Relaxed structures from a DFT study of rutile TiO2 with 1 Al for Ti and 1 Ta for Ti in 8 formula units; lowest arrangement found, (001) film at +2% biaxial strain

They can include metastable forms, forms that only their symmetry keeps from distorting, and reference structures, such as a clean host or a free molecule. Many lattices were held, and may come from another functional. Learned potentials proposed many of the starting structures, and made any amorphous part.

A crystal, started in the rutile structure (AlTaTi6O16), relaxed in PBEsol while clamped as a (001) film:
{"group": "Cm", "cell": {"a": 13.409, "b": 6.638, "c": 6.61, "beta": 119.53}, "sites": [["Al", "2a", 0.3758, 0, 0.8752], ["O", "2a", 0.0026, 0, 0.6954], ["O", "2a", 0.0035, 0, 0.3085], ["O", "2a", 0.2515, 0.5, 0.057], ["O", "2a", 0.2535, 0.5, 0.4461], ["O", "2a", 0.2542, 0, 0.9458], ["O", "2a", 0.2556, 0, 0.5617], ["O", "2a", 0.4973, 0, 0.8029], ["O", "2a", 0.4989, 0, 0.189], ["O", "4b", 0.1259, 0.1967, 0.1234], ["O", "4b", 0.1271, 0.306, 0.6237], ["O", "4b", 0.3766, 0.3053, 0.8765], ["O", "4b", 0.3785, 0.1969, 0.3737], ["Ta", "2a", 0.2507, 0, 0.2632], ["Ti", "2a", 0.0066, 0.5, 0.4789], ["Ti", "2a", 0.119, 0.5, 0.0916], ["Ti", "2a", 0.126, 0, 0.6446], ["Ti", "2a", 0.2524, 0.5, 0.7304], ["Ti", "2a", 0.3742, 0.5, 0.3692], ["Ti", "2a", 0.4925, 0.5, 0.0069]]}

A crystal, started in the rutile structure (AlTaTi6O16), relaxed in r2SCAN+rVV10 while clamped as a (001) film:
{"group": "Cm", "cell": {"a": 13.427, "b": 6.625, "c": 6.59, "beta": 119.39}, "sites": [["Al", "2a", 0.3734, 0, 0.8742], ["O", "2a", 0.0004, 0, 0.3072], ["O", "2a", 0.0008, 0, 0.6963], ["O", "2a", 0.2487, 0.5, 0.4441], ["O", "2a", 0.2507, 0.5, 0.0579], ["O", "2a", 0.2522, 0, 0.5606], ["O", "2a", 0.2535, 0, 0.9472], ["O", "2a", 0.4946, 0, 0.1891], ["O", "2a", 0.4957, 0, 0.8056], ["O", "4b", 0.1235, 0.1967, 0.1258], ["O", "4b", 0.1245, 0.3056, 0.6279], ["O", "4b", 0.3741, 0.3045, 0.8745], ["O", "4b", 0.3757, 0.1971, 0.3801], ["Ta", "2a", 0.2485, 0, 0.2372], ["Ti", "2a", 0.0043, 0.5, 0.5303], ["Ti", "2a", 0.1162, 0.5, 0.1421], ["Ti", "2a", 0.1239, 0, 0.6072], ["Ti", "2a", 0.2504, 0.5, 0.7701], ["Ti", "2a", 0.3717, 0.5, 0.3765], ["Ti", "2a", 0.4902, 0.5, 0.9781]]}

A crystal, started in the rutile structure (AlTaTi6O16), relaxed in LDA while clamped as a (001) film:
{"group": "Cm", "cell": {"a": 13.3, "b": 6.584, "c": 6.545, "beta": 119.45}, "sites": [["Al", "2a", 0.3759, 0, 0.8747], ["O", "2a", 0.0026, 0, 0.6964], ["O", "2a", 0.0039, 0, 0.3084], ["O", "2a", 0.2516, 0.5, 0.0557], ["O", "2a", 0.2527, 0.5, 0.4454], ["O", "2a", 0.2545, 0, 0.9467], ["O", "2a", 0.2551, 0, 0.561], ["O", "2a", 0.4974, 0, 0.8009], ["O", "2a", 0.499, 0, 0.1897], ["O", "4b", 0.1253, 0.1974, 0.1224], ["O", "4b", 0.1273, 0.3052, 0.6246], ["O", "4b", 0.3764, 0.3043, 0.876], ["O", "4b", 0.3789, 0.1977, 0.3748], ["Ta", "2a", 0.2508, 0, 0.2589], ["Ti", "2a", 0.0068, 0.5, 0.4835], ["Ti", "2a", 0.1189, 0.5, 0.0947], ["Ti", "2a", 0.1259, 0, 0.639], ["Ti", "2a", 0.2526, 0.5, 0.7357], ["Ti", "2a", 0.3741, 0.5, 0.3715], ["Ti", "2a", 0.4928, 0.5, 0.0035]]}
